Relaxed structures from a DFT study of MoO2Cl2 adsorbed on Co(0001), with a full layer of H in fcc hollows

They can include metastable forms and reference structures, such as a clean host or a free molecule. Learned potentials proposed many of the starting structures, and made any amorphous part.

A slab (Cl2Co64H16MoO2, net moment 115.7 μB), relaxed in r2SCAN+rVV10 with the first 32 atoms held:
85
Lattice="9.8533 0 0 -4.9267 8.5332 0 0 0 28" pbc="T T F"
Co 0 1.422 5
Co 2.463 1.422 5
Co 4.927 1.422 5
Co 7.39 1.422 5
Co -1.232 3.555 5
Co 1.232 3.555 5
Co 3.695 3.555 5
Co 6.158 3.555 5
Co -2.463 5.689 5
Co 0 5.689 5
Co 2.463 5.689 5
Co 4.927 5.689 5
Co -3.695 7.822 5
Co -1.232 7.822 5
Co 1.232 7.822 5
Co 3.695 7.822 5
Co 1.232 0.711 7.001
Co 3.695 0.711 7.001
Co 6.158 0.711 7.001
Co 8.622 0.711 7.001
Co 0 2.844 7.001
Co 2.463 2.844 7.001
Co 4.927 2.844 7.001
Co 7.39 2.844 7.001
Co -1.232 4.978 7.001
Co 1.232 4.978 7.001
Co 3.695 4.978 7.001
Co 6.158 4.978 7.001
Co -2.463 7.111 7.001
Co 0 7.111 7.001
Co 2.463 7.111 7.001
Co 4.927 7.111 7.001
Co -0.025 1.435 9.053
Co 2.439 1.436 9.053
Co 4.902 1.436 9.053
Co 7.365 1.437 9.054
Co -1.257 3.57 9.052
Co 1.207 3.571 9.051
Co 3.671 3.57 9.052
Co 6.134 3.571 9.054
Co -2.489 5.702 9.054
Co -0.025 5.703 9.053
Co 2.439 5.704 9.054
Co 4.903 5.703 9.054
Co -3.72 7.837 9.054
Co -1.256 7.835 9.053
Co 1.207 7.836 9.055
Co 3.67 7.836 9.054
Co 1.208 0.727 11.035
Co 3.675 0.722 11.03
Co 6.134 0.725 11.04
Co 8.594 0.724 11.035
Co -0.024 2.856 11.028
Co 2.437 2.86 11.031
Co 4.905 2.859 11.031
Co 7.364 2.859 11.036
Co -1.26 4.994 11.033
Co 1.211 4.994 11.032
Co 3.671 4.991 11.035
Co 6.134 4.992 11.041
Co -2.487 7.12 11.034
Co -0.024 7.124 11.04
Co 2.439 7.125 11.039
Co 4.903 7.122 11.035
H 2.453 0.006 11.946
H 9.823 0.007 11.95
H 3.671 2.141 11.942
H -0.022 4.285 11.941
H 4.906 0.013 11.966
H 7.37 0.012 11.966
H 6.138 2.145 11.964
H 8.599 2.142 11.954
H 1.214 2.158 11.957
H 2.442 4.279 11.958
H 4.903 4.278 11.963
H 7.372 4.277 11.965
H -1.252 6.411 11.965
H 1.21 6.41 11.965
H 3.674 6.411 11.962
H 6.137 6.416 11.967
O 1.277 0.569 14.346
Cl 3.295 3.051 14.839
Cl -0.436 3.271 14.823
Mo 1.358 1.98 15.257
O 1.325 1.522 16.868

A slab (Cl2Co64H16MoO2, net moment 115.7 μB), relaxed in r2SCAN+rVV10 with the first 32 atoms held:
85
Lattice="9.8533 0 0 -4.9267 8.5332 0 0 0 28" pbc="T T F"
Co 0 1.422 5
Co 2.463 1.422 5
Co 4.927 1.422 5
Co 7.39 1.422 5
Co -1.232 3.555 5
Co 1.232 3.555 5
Co 3.695 3.555 5
Co 6.158 3.555 5
Co -2.463 5.689 5
Co 0 5.689 5
Co 2.463 5.689 5
Co 4.927 5.689 5
Co -3.695 7.822 5
Co -1.232 7.822 5
Co 1.232 7.822 5
Co 3.695 7.822 5
Co 1.232 0.711 7.001
Co 3.695 0.711 7.001
Co 6.158 0.711 7.001
Co 8.622 0.711 7.001
Co 0 2.844 7.001
Co 2.463 2.844 7.001
Co 4.927 2.844 7.001
Co 7.39 2.844 7.001
Co -1.232 4.978 7.001
Co 1.232 4.978 7.001
Co 3.695 4.978 7.001
Co 6.158 4.978 7.001
Co -2.463 7.111 7.001
Co 0 7.111 7.001
Co 2.463 7.111 7.001
Co 4.927 7.111 7.001
Co -0.025 1.437 9.051
Co 2.439 1.437 9.053
Co 4.902 1.437 9.053
Co 7.365 1.437 9.053
Co -1.256 3.571 9.052
Co 1.208 3.57 9.053
Co 3.671 3.57 9.053
Co 6.134 3.571 9.054
Co -2.488 5.704 9.055
Co -0.025 5.704 9.053
Co 2.439 5.704 9.051
Co 4.903 5.704 9.054
Co -3.719 7.836 9.054
Co -1.257 7.836 9.054
Co 1.207 7.837 9.053
Co 3.671 7.836 9.054
Co 1.208 0.721 11.036
Co 3.672 0.72 11.033
Co 6.134 0.725 11.042
Co 8.598 0.721 11.031
Co -0.022 2.863 11.03
Co 2.439 2.859 11.03
Co 4.908 2.861 11.032
Co 7.362 2.86 11.033
Co -1.255 4.992 11.04
Co 1.204 4.989 11.029
Co 3.675 4.995 11.037
Co 6.133 4.99 11.038
Co -2.486 7.127 11.039
Co -0.028 7.129 11.032
Co 2.445 7.127 11.032
Co 4.901 7.126 11.039
H 1.204 2.138 11.947
H 3.685 2.139 11.938
H 8.597 2.145 11.939
H 2.447 4.291 11.946
H 1.21 6.417 11.937
H 2.441 0.017 11.967
H 4.908 0.012 11.967
H 7.368 0.013 11.965
H 9.834 0.015 11.964
H 6.139 2.144 11.966
H -0.022 4.278 11.966
H 4.9 4.277 11.966
H 7.372 4.279 11.965
H -1.25 6.41 11.965
H 3.673 6.41 11.968
H 6.137 6.413 11.961
O 2.748 2.807 14.333
Cl -0.377 2.161 14.842
Cl 1.157 5.573 14.841
Mo 1.469 3.382 15.26
O 1.903 3.186 16.866

A slab (Cl2Co64H16MoO2, net moment 115.7 μB), relaxed in r2SCAN+rVV10 with the first 32 atoms held:
85
Lattice="9.8533 0 0 -4.9267 8.5332 0 0 0 28" pbc="T T F"
Co 0 1.422 5
Co 2.463 1.422 5
Co 4.927 1.422 5
Co 7.39 1.422 5
Co -1.232 3.555 5
Co 1.232 3.555 5
Co 3.695 3.555 5
Co 6.158 3.555 5
Co -2.463 5.689 5
Co 0 5.689 5
Co 2.463 5.689 5
Co 4.927 5.689 5
Co -3.695 7.822 5
Co -1.232 7.822 5
Co 1.232 7.822 5
Co 3.695 7.822 5
Co 1.232 0.711 7.001
Co 3.695 0.711 7.001
Co 6.158 0.711 7.001
Co 8.622 0.711 7.001
Co 0 2.844 7.001
Co 2.463 2.844 7.001
Co 4.927 2.844 7.001
Co 7.39 2.844 7.001
Co -1.232 4.978 7.001
Co 1.232 4.978 7.001
Co 3.695 4.978 7.001
Co 6.158 4.978 7.001
Co -2.463 7.111 7.001
Co 0 7.111 7.001
Co 2.463 7.111 7.001
Co 4.927 7.111 7.001
Co -0.026 1.437 9.055
Co 2.438 1.436 9.054
Co 4.902 1.437 9.055
Co 7.365 1.434 9.054
Co -1.257 3.569 9.052
Co 1.207 3.568 9.054
Co 3.67 3.57 9.055
Co 6.133 3.57 9.053
Co -2.489 5.702 9.052
Co -0.025 5.703 9.052
Co 2.438 5.703 9.053
Co 4.9 5.704 9.054
Co -3.721 7.836 9.053
Co -1.257 7.837 9.052
Co 1.207 7.836 9.052
Co 3.671 7.837 9.054
Co 1.202 0.729 11.034
Co 3.677 0.727 11.033
Co 6.13 0.722 11.042
Co 8.598 0.727 11.039
Co -0.024 2.857 11.039
Co 2.438 2.857 11.04
Co 4.903 2.86 11.038
Co 7.366 2.851 11.027
Co -1.252 4.995 11.032
Co 1.208 4.985 11.027
Co 3.67 4.992 11.041
Co 6.127 4.995 11.031
Co -2.488 7.119 11.03
Co -0.031 7.13 11.033
Co 2.446 7.128 11.029
Co 4.902 7.124 11.042
H 2.44 0.018 11.936
H 7.358 4.276 11.927
H 1.209 6.419 11.927
H 4.905 0.006 11.975
H 7.368 0.013 11.963
H 9.834 0.01 11.966
H 1.21 2.145 11.968
H 3.674 2.146 11.963
H 6.136 2.145 11.961
H 8.603 2.149 11.966
H -0.022 4.274 11.956
H 2.445 4.278 11.964
H 4.907 4.278 11.967
H -1.244 6.412 11.965
H 3.671 6.41 11.968
H 6.137 6.41 11.965
O -1.724 4.463 14.356
Cl 1.143 5.863 14.845
Cl -2.159 7.63 14.843
Mo -1.063 5.709 15.27
O -1.281 5.301 16.88

A slab (Cl2Co64H16MoO2, net moment 115.7 μB), relaxed in r2SCAN+rVV10 with the first 32 atoms held:
85
Lattice="9.8533 0 0 -4.9267 8.5332 0 0 0 28" pbc="T T F"
Co 0 1.422 5
Co 2.463 1.422 5
Co 4.927 1.422 5
Co 7.39 1.422 5
Co -1.232 3.555 5
Co 1.232 3.555 5
Co 3.695 3.555 5
Co 6.158 3.555 5
Co -2.463 5.689 5
Co 0 5.689 5
Co 2.463 5.689 5
Co 4.927 5.689 5
Co -3.695 7.822 5
Co -1.232 7.822 5
Co 1.232 7.822 5
Co 3.695 7.822 5
Co 1.232 0.711 7.001
Co 3.695 0.711 7.001
Co 6.158 0.711 7.001
Co 8.622 0.711 7.001
Co 0 2.844 7.001
Co 2.463 2.844 7.001
Co 4.927 2.844 7.001
Co 7.39 2.844 7.001
Co -1.232 4.978 7.001
Co 1.232 4.978 7.001
Co 3.695 4.978 7.001
Co 6.158 4.978 7.001
Co -2.463 7.111 7.001
Co 0 7.111 7.001
Co 2.463 7.111 7.001
Co 4.927 7.111 7.001
Co -0.025 1.437 9.053
Co 2.438 1.437 9.052
Co 4.902 1.436 9.053
Co 7.366 1.437 9.055
Co -1.257 3.57 9.055
Co 1.207 3.57 9.054
Co 3.671 3.57 9.055
Co 6.134 3.567 9.054
Co -2.488 5.703 9.051
Co -0.024 5.701 9.054
Co 2.438 5.703 9.055
Co 4.902 5.703 9.053
Co -3.72 7.835 9.052
Co -1.256 7.836 9.052
Co 1.207 7.836 9.054
Co 3.669 7.837 9.054
Co 1.209 0.718 11.03
Co 3.663 0.731 11.033
Co 6.141 0.728 11.03
Co 8.596 0.725 11.04
Co -0.03 2.862 11.033
Co 2.447 2.86 11.033
Co 4.899 2.855 11.042
Co 7.367 2.859 11.039
Co -1.256 4.991 11.04
Co 1.207 4.99 11.04
Co 3.672 4.994 11.039
Co 6.135 4.984 11.026
Co -2.483 7.129 11.033
Co -0.023 7.118 11.027
Co 2.439 7.125 11.043
Co 4.895 7.126 11.029
H 4.906 0.018 11.926
H 1.208 2.152 11.933
H 6.132 6.41 11.924
H 2.45 0.009 11.97
H 7.367 0.01 11.969
H 9.83 0.01 11.959
H 3.673 2.14 11.976
H 6.137 2.146 11.964
H 8.604 2.143 11.967
H -0.021 4.278 11.968
H 2.442 4.278 11.963
H 4.904 4.279 11.961
H 7.371 4.281 11.964
H -1.258 6.408 11.961
H 1.214 6.411 11.965
H 3.676 6.411 11.969
O -3.235 6.596 14.396
Cl 1.243 1.239 14.815
Cl -0.37 8.029 14.829
Mo -2.572 7.867 15.274
O -2.774 7.496 16.895

A slab (Cl2Co64H16MoO2, net moment 98.7 μB), relaxed in rev-vdW-DF2 with the first 32 atoms held:
85
Lattice="9.8918 0 0 -4.9459 8.5665 0 0 0 28.1092" pbc="T T F"
Co 0 1.428 5.019
Co 2.473 1.428 5.019
Co 4.946 1.428 5.019
Co 7.419 1.428 5.019
Co -1.237 3.569 5.019
Co 1.237 3.569 5.019
Co 3.709 3.569 5.019
Co 6.182 3.569 5.019
Co -2.473 5.711 5.019
Co 0 5.711 5.019
Co 2.473 5.711 5.019
Co 4.946 5.711 5.019
Co -3.709 7.853 5.019
Co -1.237 7.853 5.019
Co 1.237 7.853 5.019
Co 3.709 7.853 5.019
Co 1.237 0.714 7.028
Co 3.709 0.714 7.028
Co 6.182 0.714 7.028
Co 8.656 0.714 7.028
Co 0 2.855 7.028
Co 2.473 2.855 7.028
Co 4.946 2.855 7.028
Co 7.419 2.855 7.028
Co -1.237 4.997 7.028
Co 1.237 4.997 7.028
Co 3.709 4.997 7.028
Co 6.182 4.997 7.028
Co -2.473 7.139 7.028
Co 0 7.139 7.028
Co 2.473 7.139 7.028
Co 4.946 7.139 7.028
Co -0.001 1.428 9.047
Co 2.472 1.428 9.048
Co 4.945 1.428 9.048
Co 7.417 1.428 9.048
Co -1.238 3.57 9.046
Co 1.235 3.571 9.046
Co 3.709 3.57 9.047
Co 6.181 3.571 9.048
Co -2.475 5.712 9.048
Co -0.002 5.712 9.048
Co 2.472 5.712 9.048
Co 4.945 5.712 9.048
Co -3.711 7.853 9.049
Co -1.238 7.853 9.048
Co 1.235 7.853 9.049
Co 3.708 7.853 9.048
Co 1.234 0.714 11.029
Co 3.708 0.714 11.029
Co 6.18 0.715 11.031
Co 8.653 0.714 11.028
Co -0.002 2.857 11.024
Co 2.471 2.857 11.024
Co 4.945 2.857 11.029
Co 7.415 2.857 11.027
Co -1.239 4.999 11.029
Co 1.234 4.999 11.028
Co 3.708 4.999 11.028
Co 6.18 4.999 11.033
Co -2.475 7.139 11.029
Co -0.002 7.14 11.031
Co 2.471 7.14 11.031
Co 4.944 7.139 11.029
H 2.474 0 11.949
H 9.879 0 11.948
H 3.705 2.142 11.946
H 8.65 2.142 11.943
H 1.23 2.152 11.945
H -0.004 4.287 11.948
H 2.467 4.289 11.946
H 4.939 0.004 11.954
H 7.415 0.004 11.954
H 6.177 2.146 11.954
H 4.939 4.285 11.954
H 7.415 4.285 11.953
H -1.242 6.427 11.954
H 1.231 6.426 11.954
H 3.705 6.426 11.954
H 6.177 6.431 11.954
O 1.223 0.492 14.422
Cl -0.73 3.042 14.88
Cl 3.011 3.161 14.872
Mo 1.179 1.921 15.328
O 1.198 1.479 16.957

A slab (Cl2Co64H16MoO2, net moment 100.6 μB), relaxed in vdW-DF2 with the first 32 atoms held:
85
Lattice="10.2031 0 0 -5.1016 8.8362 0 0 0 28.994" pbc="T T F"
Co 0 1.472 5.178
Co 2.55 1.472 5.178
Co 5.102 1.472 5.178
Co 7.652 1.472 5.178
Co -1.276 3.681 5.178
Co 1.276 3.681 5.178
Co 3.826 3.681 5.178
Co 6.377 3.681 5.178
Co -2.55 5.891 5.178
Co 0 5.891 5.178
Co 2.55 5.891 5.178
Co 5.102 5.891 5.178
Co -3.826 8.1 5.178
Co -1.276 8.1 5.178
Co 1.276 8.1 5.178
Co 3.826 8.1 5.178
Co 1.276 0.736 7.25
Co 3.826 0.736 7.25
Co 6.377 0.736 7.25
Co 8.928 0.736 7.25
Co 0 2.945 7.25
Co 2.55 2.945 7.25
Co 5.102 2.945 7.25
Co 7.652 2.945 7.25
Co -1.276 5.155 7.25
Co 1.276 5.155 7.25
Co 3.826 5.155 7.25
Co 6.377 5.155 7.25
Co -2.55 7.363 7.25
Co 0 7.363 7.25
Co 2.55 7.363 7.25
Co 5.102 7.363 7.25
Co -0.003 1.473 9.332
Co 2.548 1.473 9.332
Co 5.099 1.474 9.333
Co 7.649 1.474 9.333
Co -1.279 3.684 9.331
Co 1.273 3.684 9.33
Co 3.824 3.684 9.331
Co 6.374 3.684 9.333
Co -2.554 5.892 9.333
Co -0.003 5.893 9.333
Co 2.548 5.893 9.333
Co 5.099 5.892 9.333
Co -3.829 8.101 9.333
Co -1.278 8.101 9.333
Co 1.273 8.101 9.334
Co 3.823 8.101 9.333
Co 1.271 0.737 11.378
Co 3.823 0.738 11.378
Co 6.372 0.739 11.382
Co 8.922 0.738 11.377
Co -0.005 2.949 11.371
Co 2.547 2.949 11.371
Co 5.098 2.948 11.378
Co 7.647 2.948 11.378
Co -1.281 5.157 11.379
Co 1.271 5.158 11.378
Co 3.823 5.157 11.379
Co 6.373 5.157 11.383
Co -2.555 7.364 11.379
Co -0.005 7.366 11.382
Co 2.547 7.366 11.381
Co 5.097 7.364 11.379
H 2.55 0.002 12.264
H 5.092 0.005 12.274
H 7.645 0.005 12.273
H 10.188 0.002 12.264
H 1.267 2.222 12.259
H 3.817 2.211 12.262
H 6.369 2.214 12.273
H 8.92 2.211 12.262
H -0.007 4.424 12.266
H 2.542 4.424 12.266
H 5.092 4.422 12.273
H 7.646 4.422 12.273
H -1.284 6.631 12.273
H 1.267 6.63 12.273
H 3.818 6.63 12.273
H 6.369 6.634 12.273
O 1.287 0.508 14.805
Cl -0.618 3.146 15.325
Cl 3.172 3.161 15.322
Mo 1.282 1.927 15.77
O 1.285 1.448 17.412
